Relaxed surfaces of La3Sc2AsS6 (Cmc21)

Miller indices refer to the conventional cell with roughly a = 24.5 Å, b = 6.7 Å, c = 7.0 Å. A slab's termination, or an adsorbate's site, needn't be the most stable one. Unless it was free, the lattice is the bulk crystal's, which may come from another functional.

A (100) slab (2 As, 6 La, 12 S and 4 Sc atoms), relaxed in r2SCAN+rVV10:
24
Lattice="6.6658 0 0 0 7.2186 0 0 0 25.8072" pbc="T T F"
S 2.294 0.288 7.841
S 4.372 3.898 7.841
La 1.833 2.98 8.444
La 4.833 6.589 8.444
S 6.258 1.432 9.786
S 0.408 5.042 9.786
Sc 5.071 3.594 10.407
Sc 1.595 7.203 10.407
S 2.912 2.263 10.92
S 3.754 5.872 10.92
La 4.727 0.668 12.904
As 5.699 3.484 12.904
La 1.938 4.277 12.904
As 0.966 7.093 12.904
S 2.912 2.263 14.887
S 3.754 5.872 14.887
Sc 5.071 3.594 15.4
Sc 1.595 7.203 15.4
S 6.258 1.432 16.022
S 0.408 5.042 16.022
La 1.833 2.98 17.364
La 4.833 6.589 17.364
S 2.294 0.288 17.967
S 4.372 3.898 17.967

A (010) slab (8 As, 24 La, 48 S and 16 Sc atoms), relaxed in r2SCAN+rVV10 with the first 40 atoms held:
96
Lattice="7.2186 0 0 0 24.6333 0 0 0 28.1931" pbc="T T F"
As 7.071 12.317 11.699
S 3.852 5.084 11.77
S 3.852 19.55 11.77
La 0.652 0 12.11
La 6.624 4.576 12.439
La 3.015 7.741 12.421
Sc 0.001 9.857 12.39
Sc 0.001 14.777 12.39
La 3.015 16.892 12.421
La 6.624 20.058 12.439
Sc 3.611 2.46 12.471
Sc 3.611 22.173 12.471
La 4.261 12.317 12.75
S 0.243 7.233 13.09
S 0.243 17.4 13.09
As 3.461 0 13.161
S 1.458 3.115 13.707
S 2.249 10.307 13.682
S 2.249 14.326 13.682
S 1.458 21.518 13.707
S 5.068 3.115 14.486
S 5.859 10.307 14.511
S 5.859 14.326 14.511
S 5.068 21.518 14.486
As 7.071 0 15.032
S 3.852 7.233 15.103
S 3.852 17.4 15.103
La 0.652 12.317 15.443
Sc 0.001 2.46 15.723
Sc 0.001 22.173 15.723
La 3.015 4.576 15.754
La 6.624 7.741 15.772
Sc 3.611 9.857 15.803
Sc 3.611 14.777 15.803
La 6.624 16.892 15.772
La 3.015 20.058 15.754
La 4.261 0 16.083
S 0.243 5.084 16.423
S 0.243 19.55 16.423
As 3.461 12.317 16.494
S 4.756 2.59 7.937
S 5.92 10.035 7.863
S 5.92 14.598 7.863
S 4.756 22.043 7.937
As 0.01 0 8.635
S 3.782 7.24 8.701
S 3.782 17.394 8.701
La 0.08 12.317 8.893
Sc 6.918 2.45 9.129
Sc 3.742 9.831 9.149
Sc 3.742 14.802 9.149
Sc 6.918 22.184 9.129
La 3.172 4.485 9.152
La 3.172 20.149 9.152
La 6.504 7.709 9.275
La 6.504 16.924 9.275
La 4.23 0 9.43
As 3.181 12.317 9.516
S 0.254 4.991 9.567
S 0.254 19.642 9.567
S 2.182 2.067 10.368
S 1.434 9.207 10.364
S 1.434 15.426 10.364
S 2.182 22.566 10.368
S 5.843 2.011 11.302
S 5.016 9.353 11.253
S 5.016 15.28 11.253
S 5.843 22.622 11.302
S 2.234 2.011 16.891
S 1.406 9.353 16.94
S 1.406 15.28 16.94
S 2.234 22.622 16.891
S 5.791 2.067 17.825
S 5.043 9.207 17.829
S 5.043 15.426 17.829
S 5.791 22.566 17.825
S 3.863 4.991 18.626
S 3.863 19.642 18.626
As 6.791 12.317 18.677
La 0.62 0 18.763
La 2.894 7.709 18.918
La 2.894 16.924 18.918
La 6.781 4.485 19.041
Sc 0.133 9.831 19.044
Sc 0.133 14.802 19.044
La 6.781 20.149 19.041
Sc 3.308 2.45 19.064
Sc 3.308 22.184 19.064
La 3.69 12.317 19.3
S 0.173 7.24 19.492
S 0.173 17.394 19.492
As 3.619 0 19.558
S 1.147 2.59 20.256
S 2.31 10.035 20.33
S 2.31 14.598 20.33
S 1.147 22.043 20.256

A (100) slab (4 As, 12 La, 24 S and 8 Sc atoms), relaxed in r2SCAN+rVV10 with the first 28 atoms held:
48
Lattice="6.6658 0 0 0 7.2186 0 0 0 38.1239" pbc="T T F"
La 4.679 0.652 12.904
As 5.73 3.461 12.904
La 1.987 4.261 12.904
As 0.936 7.071 12.904
S 2.918 2.249 14.913
S 3.748 5.859 14.913
Sc 1.626 0.001 15.363
Sc 5.04 3.611 15.363
S 6.277 1.458 16.019
S 0.389 5.068 16.019
La 1.658 3.015 17.479
La 5.008 6.624 17.479
S 2.326 0.243 17.987
S 4.339 3.852 17.987
S 5.659 0.243 20.137
S 1.006 3.852 20.137
La 4.99 3.015 20.645
La 1.675 6.624 20.645
S 2.944 1.458 22.105
S 3.722 5.068 22.105
Sc 4.959 0.001 22.76
Sc 1.707 3.611 22.76
S 6.251 2.249 23.211
S 0.415 5.859 23.211
La 1.346 0.652 25.22
As 2.397 3.461 25.22
La 5.32 4.261 25.22
As 4.269 7.071 25.22
S 2.293 0.273 7.837
S 4.373 3.882 7.837
La 1.835 2.964 8.436
La 4.831 6.573 8.436
S 6.26 1.42 9.769
S 0.406 5.029 9.769
Sc 5.081 3.577 10.407
Sc 1.585 7.187 10.407
S 2.915 2.245 10.916
S 3.75 5.854 10.916
S 6.248 2.245 27.208
S 0.418 5.854 27.208
Sc 1.748 3.577 27.717
Sc 4.918 7.187 27.717
S 2.927 1.42 28.355
S 3.739 5.029 28.355
La 5.168 2.964 29.687
La 1.498 6.573 29.687
S 5.626 0.273 30.287
S 1.04 3.882 30.287
